Relaxed point defects in YZnAsO (R-3m)

Each is one defect in a periodic cell, named by the atoms that it adds and removes. Nearby atoms may have rearranged, and its site needn't be the most stable one. Unless it was free, the lattice is the bulk crystal's, which may come from another functional.

Y in place of one As atom (As13O14Y15Zn14, charge +3, atomic moments summing to 0.6 μB), relaxed in r2SCAN+rVV10:
56
Lattice="-9.8377 -3.4079 0 -7.8702 6.8158 0 -1.9675 -1.136 -10.2604" pbc="T T T"
O -15.715 -0.044 -9.471
O -11.895 0.035 -9.486
O -4.041 0.011 -9.471
O -9.857 3.321 -9.503
O -7.84 0.013 -9.441
O -13.696 3.474 -9.437
Y -12.033 -2.212 -8.984
Y -9.877 1.09 -8.952
Y -7.917 4.334 -9
Y -11.694 4.584 -8.953
Y -7.633 -2.152 -8.85
Y -13.783 1.151 -8.936
Y -5.935 1.164 -8.936
O -11.061 -4.11 -8.463
As -9.863 -1.132 -7.033
As -15.745 2.177 -6.97
As -11.671 2.281 -6.908
As -13.702 -1.394 -6.777
As -5.872 -1.063 -6.809
As -8.045 2.503 -6.831
Y -10.482 -3.739 -6.404
Zn -13.657 3.304 -6.188
Zn -7.922 0.244 -6.105
Zn -5.858 3.244 -6.051
Zn -11.851 0.001 -6.027
Zn -3.683 -0.411 -5.921
Zn -10.05 3.821 -5.931
Zn -7.949 -2.32 -5.571
Zn -9.961 -1.175 -4.29
Zn -15.829 2.154 -4.306
Zn -11.835 2.211 -4.33
Zn -7.958 2.339 -4.297
Zn -5.929 -1.101 -4.187
Zn -3.983 2.191 -4.245
Zn -10.041 5.55 -4.069
As -13.839 3.371 -3.559
As -9.97 -3.488 -3.538
As -7.972 0.011 -3.527
As -11.869 -0.027 -3.439
As -5.944 3.352 -3.436
As -4.031 -0.017 -3.283
As -9.937 3.322 -3.334
Y -7.947 -2.31 -1.636
Y -7.927 4.506 -1.461
Y -13.789 1.132 -1.446
Y -9.878 1.13 -1.439
Y -5.96 1.132 -1.403
Y -2.038 1.107 -1.437
Y -11.838 4.515 -1.388
O -9.788 -1.208 -0.887
O -7.895 2.2 -0.905
O -11.881 2.29 -0.886
O -3.99 2.279 -0.902
O -15.762 2.358 -0.905
O -9.814 5.679 -0.872
O -6.16 -1.301 -0.71

Y in place of one As atom (As13O14Y15Zn14, charge -1, atomic moments summing to 2 μB), loosely relaxed in r2SCAN+rVV10:
56
Lattice="-9.8377 -3.4079 0 -7.8702 6.8158 0 -1.9675 -1.136 -10.2604" pbc="T T T"
O -9.725 -3.304 -9.514
O -15.605 0.019 -9.452
O -4.035 0.249 -9.495
O -11.772 0.003 -9.391
O -7.901 0.074 -9.405
O -13.939 3.326 -9.437
O -9.414 3.34 -9.356
Y -4.539 -1.879 -9.004
Y -17.33 1.317 -9.022
Y -11.804 -2.355 -8.898
Y -7.887 -2.177 -8.914
Y -13.699 1.121 -8.881
Y -9.807 1.104 -8.875
Y -5.965 1.228 -8.921
Y -10.056 4.42 -7.496
As -13.719 -1.221 -6.824
As -9.883 -1.223 -6.84
As -6.003 -0.912 -6.767
As -15.641 2.299 -6.84
As -11.794 2.353 -6.795
As -7.903 2.511 -6.775
Zn -10.21 -3.78 -6.499
Zn -3.653 -0.199 -6.136
Zn -15.633 0.022 -5.953
Zn -11.801 0.014 -6.022
Zn -8.038 0.142 -6.001
Zn -13.783 3.582 -6.017
Zn -9.847 2.896 -5.387
Zn -9.855 5.514 -4.595
Zn -9.817 -1.288 -4.318
Zn -3.923 2.202 -4.257
Zn -15.826 2.337 -4.313
Zn -5.865 -1.014 -4.231
Zn -7.779 2.288 -4.063
Zn -11.859 2.237 -4.03
As -13.805 3.47 -3.454
As -9.939 -3.495 -3.418
As -11.764 -0.05 -3.418
As -7.911 -0.005 -3.411
As -3.852 -0.032 -3.381
As -5.84 3.47 -3.384
As -9.811 3.429 -3.129
Y -7.876 -2.224 -1.465
Y -13.694 1.142 -1.457
Y -5.874 1.171 -1.406
Y -1.962 1.16 -1.45
Y -11.856 4.583 -1.405
Y -9.807 1.122 -1.341
Y -7.807 4.632 -1.263
O -9.822 -1.156 -0.865
O -5.918 -1.06 -0.9
O -15.595 2.345 -0.932
O -11.767 2.25 -0.854
O -4.012 2.363 -0.888
O -7.861 2.285 -0.821
O -9.846 5.683 -0.8

Y in place of one As atom (As13O14Y15Zn14, charge -3, atomic moments summing to 0.7 μB), loosely relaxed in r2SCAN+rVV10:
56
Lattice="-9.8377 -3.4079 0 -7.8702 6.8158 0 -1.9675 -1.136 -10.2604" pbc="T T T"
O -9.675 -3.248 -9.51
O -4.08 0.327 -9.526
O -15.623 0.034 -9.436
O -11.81 0.041 -9.375
O -7.902 0.053 -9.395
O -9.288 3.151 -9.39
O -13.914 3.33 -9.409
Y -4.496 -1.815 -8.976
Y -17.355 1.368 -9.026
Y -11.81 -2.46 -8.892
Y -7.84 -2.165 -8.891
Y -9.82 1.029 -8.877
Y -13.714 1.124 -8.858
Y -6 1.244 -8.919
Y -9.987 4.347 -7.61
As -9.933 -1.255 -6.819
As -13.74 -1.214 -6.818
As -6.05 -0.902 -6.762
As -15.658 2.317 -6.832
As -11.777 2.383 -6.768
As -7.923 2.497 -6.741
Zn -3.565 -0.294 -6.465
Zn -18.13 2.963 -6.491
Zn -15.646 0.025 -5.957
Zn -11.834 0.034 -6.03
Zn -8.085 0.125 -6.009
Zn -13.782 3.593 -6.027
Zn -9.847 3.129 -5.343
Zn -9.862 5.544 -4.607
Zn -9.833 -1.286 -4.306
Zn -5.822 -0.999 -4.263
Zn -3.946 2.18 -4.272
Zn -15.816 2.34 -4.309
Zn -7.798 2.28 -4.081
Zn -11.812 2.253 -4.012
As -13.789 3.476 -3.458
As -9.927 -3.492 -3.387
As -11.783 -0.049 -3.41
As -7.901 -0.023 -3.42
As -3.821 -0.038 -3.388
As -5.857 3.473 -3.372
As -9.779 3.41 -3.038
Y -7.883 -2.214 -1.451
Y -13.701 1.147 -1.444
Y -5.881 1.159 -1.405
Y -1.945 1.151 -1.443
Y -11.845 4.594 -1.375
Y -9.814 1.113 -1.316
Y -7.824 4.725 -1.201
O -9.818 -1.142 -0.867
O -5.895 -1.061 -0.901
O -15.546 2.365 -0.94
O -4.063 2.388 -0.889
O -7.861 2.169 -0.821
O -11.793 2.254 -0.836
O -9.898 5.668 -0.801

Y in place of one As atom (As13O14Y15Zn14, charge -5, atomic moments summing to 0.7 μB), loosely relaxed in r2SCAN+rVV10:
56
Lattice="-9.8377 -3.4079 0 -7.8702 6.8158 0 -1.9675 -1.136 -10.2604" pbc="T T T"
O -9.662 -3.228 -9.5
O -4.047 0.361 -9.513
O -15.592 0.004 -9.427
O -11.825 0.008 -9.366
O -7.966 0.074 -9.367
O -9.122 3.085 -9.415
O -13.908 3.295 -9.393
Y -4.499 -1.812 -9.03
Y -17.317 1.389 -9.026
Y -11.792 -2.46 -8.909
Y -7.798 -2.131 -8.899
Y -9.852 1.056 -8.855
Y -6.028 1.184 -8.93
Y -13.717 1.099 -8.845
Y -9.962 4.346 -7.638
As -9.902 -1.258 -6.82
As -13.786 -1.219 -6.805
As -6.007 -0.918 -6.758
As -15.675 2.347 -6.82
As -11.749 2.333 -6.755
As -7.944 2.447 -6.695
Zn -10.34 -3.818 -6.518
Zn -3.48 -0.293 -6.53
Zn -11.837 0.002 -6.084
Zn -13.737 3.562 -6.072
Zn -15.689 0.046 -5.975
Zn -8.05 0.103 -6.008
Zn -9.87 3.229 -5.333
Zn -9.873 5.59 -4.597
Zn -9.848 -1.279 -4.307
Zn -5.829 -1.006 -4.281
Zn -3.98 2.198 -4.282
Zn -15.824 2.342 -4.307
Zn -7.83 2.282 -4.082
Zn -11.797 2.247 -4.029
As -13.782 3.474 -3.469
As -9.93 -3.484 -3.369
As -11.8 -0.055 -3.411
As -7.907 -0.026 -3.412
As -3.844 -0.021 -3.391
As -5.879 3.471 -3.357
As -9.794 3.419 -3.01
Y -7.906 -2.221 -1.439
Y -5.855 1.132 -1.359
Y -1.987 1.129 -1.413
Y -13.689 1.161 -1.428
Y -11.864 4.652 -1.353
Y -9.819 1.116 -1.312
Y -7.793 4.747 -1.149
O -15.515 2.389 -0.958
O -9.824 -1.124 -0.884
O -5.964 -1.09 -0.928
O -4.087 2.431 -0.898
O -7.886 2.144 -0.812
O -11.788 2.241 -0.826
O -9.881 5.637 -0.816

Zn in place of one O atom (As14O13Y14Zn15, charge +2), loosely relaxed in r2SCAN+rVV10:
56
Lattice="-9.8377 -3.4079 0 -7.8702 6.8158 0 -1.9675 -1.136 -10.2604" pbc="T T T"
O -9.884 -3.414 -9.37
O -15.728 -0.006 -9.353
O -7.843 -0.031 -9.362
O -3.927 -0.026 -9.446
O -11.788 0.06 -9.365
O -13.772 3.418 -9.435
O -9.867 3.425 -9.449
Y -11.823 4.534 -8.928
Y -7.895 -2.271 -8.814
Y -11.795 -2.245 -8.831
Y -17.683 1.139 -8.834
Y -13.763 1.12 -8.822
Y -9.83 1.129 -8.817
Y -5.916 1.125 -8.824
As -9.851 5.666 -6.936
As -13.746 -1.152 -6.824
As -9.832 -1.139 -6.807
As -5.894 -1.143 -6.835
As -15.759 2.25 -6.811
As -11.811 2.304 -6.837
As -7.878 2.269 -6.819
Zn -9.849 -3.402 -6.013
Zn -11.788 0.038 -6.018
Zn -7.858 -0.001 -5.967
Zn -3.94 -0.006 -6.012
Zn -13.8 3.412 -6.014
Zn -9.83 3.409 -6.005
Zn -5.883 3.375 -6.019
Zn -9.841 5.679 -4.537
Zn -13.646 -1.143 -4.253
Zn -11.847 2.383 -4.255
Zn -9.838 -1.126 -4.22
Zn -5.904 -1.14 -4.238
Zn -15.801 2.178 -4.243
Zn -7.854 2.27 -4.23
As -7.863 0.008 -3.378
As -3.884 -0.019 -3.352
As -11.762 0.122 -3.409
As -5.818 3.317 -3.412
As -13.882 3.398 -3.413
As -9.881 -3.424 -3.347
As -9.831 3.465 -3.346
Zn -9.85 5.664 -2.058
Y -11.804 -1.905 -1.365
Y -12.133 4.358 -1.356
Y -7.546 4.371 -1.361
Y -7.94 -2.253 -1.329
Y -13.76 1.131 -1.333
Y -5.877 1.071 -1.324
Y -9.788 1.2 -1.328
O -6.001 -1.172 -0.789
O -9.82 -1.024 -0.799
O -11.832 2.215 -0.796
O -7.784 2.214 -0.794
O -15.659 2.268 -0.803
O -3.967 2.321 -0.799

Zn in place of one O atom (As14O13Y14Zn15, charge -2), relaxed in r2SCAN+rVV10:
56
Lattice="-9.8377 -3.4079 0 -7.8702 6.8158 0 -1.9675 -1.136 -10.2604" pbc="T T T"
O -9.885 -3.391 -9.405
O -15.725 -0.021 -9.411
O -11.784 -0.013 -9.403
O -7.851 -0.013 -9.418
O -3.939 0.19 -9.409
O -14.06 3.283 -9.404
O -9.521 3.286 -9.392
Y -11.814 4.582 -8.957
Y -11.801 -2.252 -8.873
Y -7.928 -2.257 -8.883
Y -13.75 1.122 -8.89
Y -9.852 1.13 -8.886
Y -5.933 1.136 -8.888
Y -17.642 1.158 -8.865
As -11.798 2.316 -6.964
As -13.765 -1.124 -6.881
As -9.832 -1.114 -6.884
As -5.897 -1.149 -6.949
As -15.76 2.274 -6.856
As -9.848 5.669 -6.897
As -7.852 2.265 -6.836
Zn -11.797 0.055 -6.074
Zn -13.78 3.413 -6.077
Zn -9.852 -3.375 -5.985
Zn -7.844 -0.006 -6.015
Zn -3.959 0.011 -6.02
Zn -9.83 3.396 -5.986
Zn -5.883 3.414 -6.016
Zn -13.714 -1.182 -4.302
Zn -9.834 -1.173 -4.27
Zn -5.896 -1.113 -4.312
Zn -15.844 2.236 -4.275
Zn -11.804 2.352 -4.32
Zn -9.867 5.676 -4.346
Zn -7.913 2.277 -4.248
As -11.781 0.076 -3.502
As -13.857 3.403 -3.514
As -5.852 3.351 -3.456
As -9.914 -3.427 -3.377
As -7.874 -0.005 -3.437
As -3.92 -0.028 -3.42
As -9.858 3.473 -3.362
Y -7.978 -2.278 -1.373
Y -11.794 -1.937 -1.357
Y -13.757 1.123 -1.401
Y -5.842 1.057 -1.383
Y -9.795 1.233 -1.374
Y -12.155 4.349 -1.33
Y -7.485 4.345 -1.305
Zn -9.81 5.604 -1.326
O -6.071 -1.141 -0.861
O -9.797 -1.001 -0.857
O -7.782 2.138 -0.856
O -11.847 2.151 -0.865
O -15.579 2.333 -0.853
O -3.985 2.342 -0.87

Zn in place of one O atom (As14O13Y14Zn15, charge +1, atomic moments summing to 0.6 μB), loosely relaxed in r2SCAN+rVV10:
56
Lattice="-9.8377 -3.4079 0 -7.8702 6.8158 0 -1.9675 -1.136 -10.2604" pbc="T T T"
O -9.898 -3.401 -9.37
O -15.733 -0.047 -9.352
O -11.759 0.04 -9.361
O -7.833 0 -9.366
O -3.918 -0.008 -9.447
O -13.76 3.413 -9.409
O -9.863 3.422 -9.449
Y -11.816 4.542 -8.951
Y -7.908 -2.28 -8.824
Y -11.792 -2.247 -8.835
Y -17.667 1.146 -8.847
Y -13.763 1.118 -8.827
Y -9.82 1.137 -8.827
Y -5.904 1.125 -8.84
As -15.753 2.256 -6.856
As -9.838 5.671 -6.913
As -13.746 -1.149 -6.825
As -9.822 -1.131 -6.826
As -5.884 -1.14 -6.847
As -11.799 2.303 -6.844
As -7.871 2.28 -6.82
Zn -9.825 -3.394 -6.004
Zn -11.785 0.037 -6.019
Zn -7.847 0.005 -5.978
Zn -3.929 -0.009 -6
Zn -13.792 3.412 -6.024
Zn -9.827 3.418 -5.987
Zn -5.878 3.393 -6.02
Zn -9.833 5.685 -4.477
Zn -15.825 2.199 -4.271
Zn -11.843 2.381 -4.252
Zn -13.661 -1.15 -4.245
Zn -9.824 -1.138 -4.233
Zn -5.899 -1.144 -4.238
Zn -7.875 2.281 -4.229
As -13.894 3.383 -3.45
As -9.887 -3.423 -3.36
As -7.857 0.012 -3.392
As -11.76 0.112 -3.424
As -5.832 3.338 -3.424
As -3.893 -0.021 -3.343
As -9.848 3.47 -3.327
Zn -9.97 5.625 -1.923
Y -11.776 -1.917 -1.377
Y -7.582 4.394 -1.378
Y -7.902 -2.277 -1.328
Y -5.866 1.099 -1.329
Y -13.761 1.159 -1.326
Y -9.766 1.186 -1.329
Y -12.237 4.287 -1.287
O -6.021 -1.095 -0.79
O -9.802 -1.037 -0.809
O -15.694 2.247 -0.811
O -11.771 2.153 -0.787
O -7.78 2.224 -0.802
O -3.954 2.326 -0.82

Zn in place of one O atom (As14O13Y14Zn15, charge -1, atomic moments summing to 0.6 μB), loosely relaxed in r2SCAN+rVV10:
56
Lattice="-9.8377 -3.4079 0 -7.8702 6.8158 0 -1.9675 -1.136 -10.2604" pbc="T T T"
O -9.903 -3.403 -9.406
O -15.741 -0.042 -9.402
O -11.774 0.016 -9.398
O -7.832 -0.007 -9.412
O -3.924 0.089 -9.434
O -13.969 3.322 -9.389
O -9.679 3.364 -9.42
Y -11.83 4.549 -9.045
Y -7.938 -2.266 -8.857
Y -11.803 -2.249 -8.865
Y -17.675 1.143 -8.862
Y -13.768 1.108 -8.858
Y -9.833 1.144 -8.881
Y -5.911 1.126 -8.884
As -13.756 -1.141 -6.859
As -9.825 -1.103 -6.896
As -5.875 -1.145 -6.914
As -15.749 2.26 -6.897
As -11.787 2.319 -6.922
As -9.841 5.673 -6.899
As -7.859 2.269 -6.844
Zn -11.794 0.051 -6.066
Zn -13.783 3.412 -6.073
Zn -9.815 -3.365 -6.017
Zn -7.831 -0.004 -6.016
Zn -3.937 -0.001 -5.987
Zn -9.816 3.414 -5.975
Zn -5.882 3.407 -6.034
Zn -9.825 5.686 -4.379
Zn -13.696 -1.183 -4.262
Zn -9.818 -1.151 -4.297
Zn -5.873 -1.116 -4.268
Zn -15.828 2.228 -4.313
Zn -11.805 2.376 -4.289
Zn -7.906 2.287 -4.243
As -11.766 0.09 -3.487
As -13.871 3.395 -3.506
As -5.849 3.354 -3.46
As -9.877 -3.408 -3.425
As -7.861 0.009 -3.432
As -3.876 -0.04 -3.357
As -9.849 3.489 -3.321
Zn -9.944 5.572 -1.528
Y -7.966 -2.277 -1.373
Y -11.765 -1.957 -1.385
Y -13.767 1.113 -1.384
Y -5.856 1.073 -1.372
Y -9.787 1.217 -1.364
Y -7.547 4.404 -1.357
Y -12.234 4.301 -1.299
O -3.967 2.328 -0.865
O -6.072 -1.129 -0.829
O -9.805 -1.014 -0.846
O -11.833 2.145 -0.827
O -7.784 2.184 -0.848
O -15.629 2.302 -0.844

Zn in place of one O atom (As14O13Y14Zn15, charge -3, atomic moments summing to 0.6 μB), loosely relaxed in r2SCAN+rVV10:
56
Lattice="-9.8377 -3.4079 0 -7.8702 6.8158 0 -1.9675 -1.136 -10.2604" pbc="T T T"
O -9.888 -3.374 -9.394
O -15.69 -0.024 -9.381
O -11.795 -0.005 -9.394
O -7.847 -0.017 -9.398
O -3.909 0.175 -9.406
O -14.124 3.26 -9.406
O -9.617 3.364 -9.329
Y -11.753 4.561 -8.958
Y -11.805 -2.247 -8.885
Y -7.941 -2.247 -8.899
Y -17.634 1.133 -8.884
Y -13.742 1.124 -8.906
Y -5.932 1.129 -8.914
Y -9.843 1.165 -8.913
As -5.886 -1.152 -6.96
As -13.764 -1.124 -6.895
As -9.832 -1.095 -6.903
As -15.769 2.283 -6.851
As -11.798 2.315 -6.95
As -9.839 5.684 -6.891
As -7.858 2.267 -6.848
Zn -11.799 0.053 -6.069
Zn -13.78 3.416 -6.078
Zn -9.852 -3.351 -5.979
Zn -7.836 -0.005 -6.023
Zn -3.958 0.012 -6.018
Zn -9.825 3.421 -5.994
Zn -5.884 3.415 -6.029
Zn -13.711 -1.177 -4.319
Zn -9.836 -1.155 -4.288
Zn -5.919 -1.137 -4.322
Zn -15.843 2.225 -4.266
Zn -11.805 2.349 -4.313
Zn -7.921 2.279 -4.252
Zn -9.874 5.699 -4.307
As -11.786 0.071 -3.489
As -5.855 3.343 -3.481
As -13.864 3.386 -3.512
As -9.902 -3.415 -3.381
As -7.879 0.004 -3.447
As -3.954 -0.018 -3.438
As -9.856 3.486 -3.36
Y -7.973 -2.246 -1.366
Y -11.748 -2.017 -1.373
Y -13.821 1.056 -1.365
Y -5.831 1.155 -1.358
Y -9.826 1.259 -1.363
Y -12.186 4.341 -1.321
Y -7.407 4.314 -1.287
Zn -9.784 5.48 -1.302
O -6.072 -1.112 -0.869
O -9.799 -0.989 -0.863
O -11.885 2.128 -0.876
O -7.83 2.097 -0.868
O -3.875 2.258 -0.879
O -15.548 2.416 -0.855

Zn in place of one As atom (As13O14Y14Zn15, charge +1), relaxed in r2SCAN+rVV10:
56
Lattice="-9.8377 -3.4079 0 -7.8702 6.8158 0 -1.9675 -1.136 -10.2604" pbc="T T T"
O -9.792 -3.384 -9.454
O -3.971 0.042 -9.456
O -9.843 3.367 -9.456
O -15.728 0.007 -9.419
O -11.815 0.028 -9.419
O -7.863 -0.002 -9.397
O -13.778 3.407 -9.416
Y -11.801 -2.297 -8.958
Y -17.733 1.147 -8.955
Y -11.769 4.573 -8.96
Y -7.848 -2.272 -8.904
Y -13.771 1.149 -8.911
Y -9.85 1.13 -8.904
Y -5.903 1.157 -8.908
Zn -9.822 5.698 -6.968
As -13.689 -1.182 -6.847
As -9.874 -1.22 -6.846
As -5.836 -1.089 -6.841
As -15.804 2.195 -6.845
As -7.94 2.313 -6.849
As -11.773 2.361 -6.838
Zn -11.772 0.046 -5.985
Zn -7.899 -0.006 -5.993
Zn -5.886 3.315 -6.005
Zn -13.826 3.42 -6.015
Zn -3.904 0.008 -5.864
Zn -9.829 3.457 -5.87
Zn -9.802 -3.43 -5.841
Zn -9.845 5.667 -4.446
Zn -13.757 -1.139 -4.235
Zn -9.845 -1.146 -4.224
Zn -5.9 -1.118 -4.238
Zn -15.732 2.252 -4.23
Zn -11.808 2.283 -4.236
Zn -7.888 2.276 -4.238
As -9.866 -3.422 -3.375
As -11.803 0.02 -3.406
As -7.874 0.007 -3.423
As -3.909 -0.004 -3.37
As -13.782 3.424 -3.421
As -9.843 3.437 -3.355
As -5.896 3.391 -3.42
Y -7.846 -2.257 -1.399
Y -13.769 1.144 -1.39
Y -9.839 1.145 -1.386
Y -5.903 1.142 -1.369
Y -1.982 1.156 -1.408
Y -7.87 4.53 -1.408
Y -11.801 4.554 -1.384
O -9.828 -1.134 -0.888
O -5.889 -1.124 -0.857
O -7.857 2.236 -0.859
O -15.741 2.272 -0.883
O -11.813 2.273 -0.854
O -3.961 2.297 -0.861
O -9.831 5.693 -0.872

Zn in place of one As atom (As13O14Y14Zn15, charge +3), loosely relaxed in r2SCAN+rVV10:
56
Lattice="-9.8377 -3.4079 0 -7.8702 6.8158 0 -1.9675 -1.136 -10.2604" pbc="T T T"
O -15.723 -0.016 -9.452
O -9.89 -3.447 -9.389
O -11.8 0.016 -9.44
O -7.881 0.004 -9.419
O -3.864 -0.032 -9.404
O -13.793 3.414 -9.448
O -9.841 3.492 -9.407
Y -17.648 1.095 -8.953
Y -11.86 4.523 -8.977
Y -7.878 -2.27 -8.906
Y -11.798 -2.211 -8.948
Y -13.765 1.144 -8.947
Y -5.888 1.125 -8.918
Y -9.839 1.164 -8.91
As -13.697 -1.131 -6.879
As -9.879 -1.148 -6.876
As -5.888 -1.116 -6.882
As -15.752 2.177 -6.871
As -11.801 2.33 -6.879
As -7.875 2.283 -6.887
Zn -9.813 5.724 -6.546
Zn -11.784 0.044 -5.955
Zn -7.9 -0.001 -5.983
Zn -9.817 3.299 -5.974
Zn -5.879 3.324 -5.97
Zn -13.809 3.418 -6.003
Zn -9.622 -3.313 -5.928
Zn -4.063 0.099 -5.95
Zn -5.951 -1.162 -4.263
Zn -13.748 -1.091 -4.25
Zn -11.853 2.274 -4.257
Zn -7.83 2.253 -4.272
Zn -9.855 -1.085 -4.245
Zn -15.712 2.205 -4.247
Zn -9.85 5.679 -3.948
As -9.817 -3.388 -3.471
As -3.967 0.021 -3.475
As -9.829 3.385 -3.483
As -11.803 0.022 -3.397
As -7.874 0.008 -3.418
As -13.8 3.41 -3.424
As -5.898 3.383 -3.398
Y -7.869 -2.267 -1.371
Y -13.756 1.122 -1.418
Y -9.829 1.149 -1.404
Y -5.922 1.15 -1.367
Y -1.955 1.151 -1.386
Y -11.854 4.531 -1.415
Y -7.848 4.556 -1.387
O -9.83 -1.12 -0.888
O -5.934 -1.14 -0.856
O -3.913 2.227 -0.862
O -15.726 2.265 -0.89
O -11.792 2.287 -0.89
O -7.876 2.312 -0.86
O -9.866 5.665 -0.918

Zn in place of one As atom (As13O14Y14Zn15, charge -1), loosely relaxed in r2SCAN+rVV10:
56
Lattice="-9.8377 -3.4079 0 -7.8702 6.8158 0 -1.9675 -1.136 -10.2604" pbc="T T T"
O -9.766 -3.35 -9.463
O -4.006 0.062 -9.454
O -15.71 0.012 -9.391
O -11.803 0.038 -9.4
O -7.87 0.031 -9.4
O -13.775 3.413 -9.404
O -9.834 3.385 -9.422
Y -11.791 -2.322 -8.901
Y -7.853 -2.259 -8.885
Y -13.76 1.147 -8.871
Y -9.84 1.145 -8.882
Y -17.711 1.212 -8.889
Y -5.911 1.167 -8.894
Y -11.777 4.603 -8.868
Zn -9.815 5.699 -6.997
As -13.727 -1.298 -6.811
As -9.861 -1.192 -6.827
As -6.013 -1.084 -6.846
As -15.66 2.222 -6.837
As -11.788 2.289 -6.822
As -7.991 2.412 -6.8
Zn -9.862 -3.577 -6.081
Zn -3.908 -0.269 -6.008
Zn -11.83 -0.017 -6.007
Zn -7.973 0.082 -6.004
Zn -5.875 3.333 -6.021
Zn -13.766 3.441 -6.011
Zn -9.954 3.555 -5.86
Zn -9.778 5.717 -4.46
Zn -9.832 -1.178 -4.255
Zn -13.762 -1.178 -4.24
Zn -5.897 -1.085 -4.246
Zn -15.743 2.295 -4.25
Zn -11.791 2.274 -4.208
Zn -7.888 2.323 -4.21
As -11.796 0.007 -3.398
As -7.88 0.038 -3.41
As -3.895 -0.012 -3.37
As -13.76 3.444 -3.403
As -5.878 3.423 -3.409
As -9.821 -3.4 -3.339
As -9.845 3.466 -3.327
Y -7.851 -2.246 -1.405
Y -1.967 1.146 -1.398
Y -13.767 1.161 -1.364
Y -9.836 1.153 -1.362
Y -5.894 1.164 -1.381
Y -11.786 4.582 -1.366
Y -7.863 4.576 -1.372
O -5.873 -1.094 -0.85
O -3.965 2.317 -0.854
O -9.83 -1.123 -0.846
O -15.711 2.289 -0.84
O -11.807 2.275 -0.831
O -7.86 2.259 -0.844
O -9.816 5.711 -0.823

Zn in place of one As atom (As13O14Y14Zn15, charge -3), loosely relaxed in r2SCAN+rVV10:
56
Lattice="-9.8377 -3.4079 0 -7.8702 6.8158 0 -1.9675 -1.136 -10.2604" pbc="T T T"
O -9.764 -3.351 -9.454
O -4.026 0.058 -9.457
O -9.827 3.311 -9.461
O -15.721 0.003 -9.392
O -11.808 0.05 -9.408
O -7.856 -0.005 -9.42
O -13.795 3.393 -9.408
Y -7.849 -2.274 -8.884
Y -9.838 1.11 -8.889
Y -5.916 1.153 -8.877
Y -11.812 -2.354 -8.816
Y -13.773 1.136 -8.844
Y -17.776 1.174 -8.807
Y -11.719 4.576 -8.795
Zn -9.832 5.679 -7.029
As -13.831 -1.131 -6.838
As -9.829 -1.129 -6.848
As -5.909 -1.149 -6.84
As -11.778 2.207 -6.828
As -7.846 2.245 -6.836
As -15.714 2.32 -6.832
Zn -9.969 -3.479 -6.108
Zn -3.802 -0.065 -6.131
Zn -9.82 3.547 -6.149
Zn -11.832 -0.056 -6.015
Zn -7.863 -0.01 -6.008
Zn -15.76 0.061 -6.014
Zn -13.712 3.4 -6.016
Zn -9.841 5.679 -4.553
Zn -9.837 -1.181 -4.255
Zn -5.853 -1.101 -4.26
Zn -3.96 2.23 -4.254
Zn -15.777 2.328 -4.251
Zn -11.751 2.285 -4.255
Zn -7.926 2.301 -4.252
As -11.812 0.003 -3.398
As -7.869 0.008 -3.408
As -13.758 3.423 -3.397
As -5.909 3.428 -3.408
As -9.867 -3.408 -3.337
As -3.899 0.001 -3.343
As -9.845 3.448 -3.339
Y -7.876 -2.264 -1.384
Y -9.842 1.141 -1.36
Y -5.882 1.131 -1.397
Y -1.973 1.134 -1.383
Y -7.883 4.549 -1.39
Y -11.767 4.566 -1.357
Y -13.788 1.167 -1.345
O -5.877 -1.123 -0.86
O -7.849 2.209 -0.861
O -3.977 2.325 -0.855
O -9.837 -1.141 -0.818
O -15.737 2.284 -0.815
O -11.821 2.259 -0.831
O -9.806 5.692 -0.793

Zn in place of one As atom (As13O14Y14Zn15, charge -2, atomic moments summing to 0.6 μB), loosely relaxed in r2SCAN+rVV10:
56
Lattice="-9.8377 -3.4079 0 -7.8702 6.8158 0 -1.9675 -1.136 -10.2604" pbc="T T T"
O -9.764 -3.35 -9.451
O -15.72 0.016 -9.386
O -11.806 0.042 -9.397
O -7.863 0.014 -9.404
O -4.02 0.064 -9.45
O -9.835 3.346 -9.435
O -13.779 3.407 -9.402
Y -7.849 -2.266 -8.881
Y -13.766 1.143 -8.855
Y -9.838 1.126 -8.879
Y -5.917 1.168 -8.876
Y -11.805 -2.346 -8.849
Y -17.753 1.197 -8.839
Y -11.747 4.596 -8.828
Zn -9.83 5.692 -7.007
As -13.776 -1.197 -6.827
As -9.847 -1.166 -6.832
As -5.963 -1.116 -6.84
As -15.678 2.279 -6.83
As -11.769 2.257 -6.831
As -7.906 2.323 -6.819
Zn -9.911 -3.531 -6.089
Zn -3.864 -0.15 -6.064
Zn -11.823 -0.026 -6.01
Zn -7.92 0.033 -6.004
Zn -13.724 3.425 -6.01
Zn -5.887 3.413 -6.013
Zn -9.87 3.554 -5.989
Zn -9.82 5.716 -4.507
Zn -9.838 -1.177 -4.25
Zn -5.883 -1.089 -4.248
Zn -3.944 2.238 -4.247
Zn -15.763 2.32 -4.246
Zn -11.765 2.28 -4.24
Zn -7.901 2.309 -4.234
As -11.808 0.01 -3.396
As -7.879 0.023 -3.403
As -3.907 0.004 -3.354
As -13.757 3.433 -3.399
As -5.896 3.432 -3.406
As -9.85 -3.401 -3.331
As -9.842 3.46 -3.347
Y -7.867 -2.252 -1.386
Y -5.889 1.149 -1.383
Y -1.974 1.142 -1.386
Y -13.779 1.165 -1.35
Y -9.842 1.152 -1.355
Y -11.779 4.579 -1.362
Y -7.874 4.564 -1.375
O -9.838 -1.128 -0.823
O -5.876 -1.108 -0.849
O -7.856 2.236 -0.847
O -15.727 2.288 -0.818
O -11.815 2.272 -0.828
O -3.973 2.325 -0.845
O -9.814 5.704 -0.803
